Relaxed structures: Fm-3m YP(100) on R-3m KLaTe2(01-12)

5 cells of YP(100) on 2 of KLaTe2(01-12), with [031] along [01-1-1]; the film is strained by +4.7% and −4.9% in the plane and +0.3% along its normal. The learned potential PET-MAD placed the film on the substrate, for up to three pairs of terminations. DFT then relaxed up to 6 Å on each side of the interface, with the rest of the substrate held and the rest of the film rigid, and the same atoms of each slab alone.

The interface (10 K, 10 La, 25 P, 20 Te and 25 Y atoms), relaxed in r2SCAN+rVV10:
90
Lattice="0 8.5285 0 -9.3835 0 0 0 0 46.08" pbc="T T F"
Te -4.694 0.285 6.507
Te -0.002 0.285 6.507
K -4.692 3.294 8.239
K 0 3.294 8.239
La -7.04 7.902 8.27
La -2.349 7.902 8.27
Te -4.694 6.374 10.071
Te -0.002 6.374 10.071
Te -7.041 1.755 10.335
Te -2.349 1.755 10.335
La -4.692 0.393 12.109
La 0 0.393 12.109
K -7.038 4.657 12.109
K -2.346 4.657 12.109
Te -7.038 7.664 13.958
Te -2.346 7.664 13.958
Te -4.692 2.941 14.112
Te 0 2.941 14.112
La -7.038 1.683 15.962
La -2.346 1.683 15.962
K -4.692 5.947 15.962
K 0 5.947 15.962
Te -4.692 0.426 17.811
Te 0 0.426 17.811
Te -7.038 4.231 17.965
Te -2.346 4.231 17.965
La -4.692 2.974 19.814
La 0 2.974 19.814
K -7.038 7.238 19.814
K -2.346 7.238 19.814
Te -2.331 1.62 21.629
Te -7.054 1.635 21.655
Te -9.35 5.62 21.826
Te -4.703 5.599 21.799
La -2.327 4.13 23.501
La -7.021 4.109 23.582
K -4.723 8.497 23.854
K -0.041 8.513 24.291
Te -4.634 3.02 25.17
Te -0.039 3.217 25.338
P -0.016 7.873 27.988
P -3.745 6.183 28.071
P -5.664 1.023 28.186
Y -8.472 1.929 28.216
Y -4.698 3.608 28.234
P -7.476 4.491 28.212
Y -0.93 5.279 28.214
Y -2.848 0.211 28.323
P -1.937 2.742 28.305
Y -6.566 7.022 28.325
Y -5.653 1.062 31.029
P -8.458 1.9 31.025
Y -1.888 2.764 31.05
Y -7.508 4.457 31.028
P -0.943 5.327 31.013
Y -3.75 6.159 31.016
Y -0.011 7.876 31.009
P -2.819 0.186 31.054
P -4.707 3.615 31.055
P -6.581 7.025 31.053
Y -2.824 0.199 33.869
P -5.639 1.052 33.869
Y -8.454 1.905 33.869
P -1.886 2.758 33.869
Y -4.701 3.61 33.869
P -7.516 4.463 33.869
Y -0.948 5.316 33.869
P -3.763 6.169 33.869
Y -6.578 7.022 33.869
P -0.009 7.875 33.869
P -2.827 0.201 36.687
Y -5.639 1.051 36.716
P -8.457 1.906 36.687
Y -1.885 2.756 36.716
P -4.704 3.612 36.687
Y -7.515 4.462 36.716
P -0.951 5.318 36.687
Y -3.762 6.168 36.716
P -6.581 7.023 36.687
Y -0.009 7.874 36.716
Y -2.825 0.2 39.44
Y -8.455 1.905 39.44
Y -4.702 3.611 39.44
Y -0.949 5.317 39.44
Y -6.579 7.022 39.44
P -5.638 1.052 39.568
P -1.885 2.758 39.568
P -7.515 4.464 39.568
P -3.761 6.169 39.568
P -0.008 7.875 39.568

The strained slab of Fm-3m YP(100) alone (25 P and 25 Y atoms), relaxed in r2SCAN+rVV10:
50
Lattice="0 8.5285 0 -9.3835 0 0 0 0 25.6" pbc="T T F"
P -5.627 1.059 7.1
P -1.873 2.765 7.1
P -7.503 4.471 7.1
P -3.75 6.176 7.1
P -9.38 7.882 7.1
Y -2.813 0.207 7.228
Y -8.443 1.912 7.228
Y -4.69 3.618 7.228
Y -0.936 5.324 7.228
Y -6.566 7.029 7.228
P -2.814 0.207 9.981
Y -5.629 1.059 9.952
P -8.444 1.913 9.981
Y -1.875 2.765 9.952
P -4.691 3.619 9.981
Y -7.505 4.47 9.952
P -0.937 5.324 9.981
Y -3.752 6.176 9.952
P -6.567 7.03 9.981
Y -9.382 7.882 9.952
Y -2.812 0.206 12.8
P -5.627 1.059 12.8
Y -8.442 1.912 12.8
P -1.873 2.765 12.8
Y -4.689 3.618 12.8
P -7.503 4.471 12.8
Y -0.935 5.323 12.8
P -3.75 6.176 12.8
Y -6.565 7.029 12.8
P -9.38 7.882 12.8
P -2.815 0.208 15.618
Y -5.626 1.058 15.648
P -8.445 1.913 15.618
Y -1.873 2.764 15.648
P -4.691 3.619 15.618
Y -7.503 4.469 15.648
P -0.938 5.325 15.618
Y -3.749 6.175 15.648
P -6.568 7.03 15.618
Y -9.379 7.881 15.648
Y -2.813 0.207 18.372
Y -8.443 1.913 18.372
Y -4.689 3.618 18.372
Y -0.936 5.324 18.372
Y -6.566 7.03 18.372
P -5.626 1.06 18.5
P -1.872 2.765 18.5
P -7.502 4.471 18.5
P -3.749 6.177 18.5
P -9.379 7.882 18.5
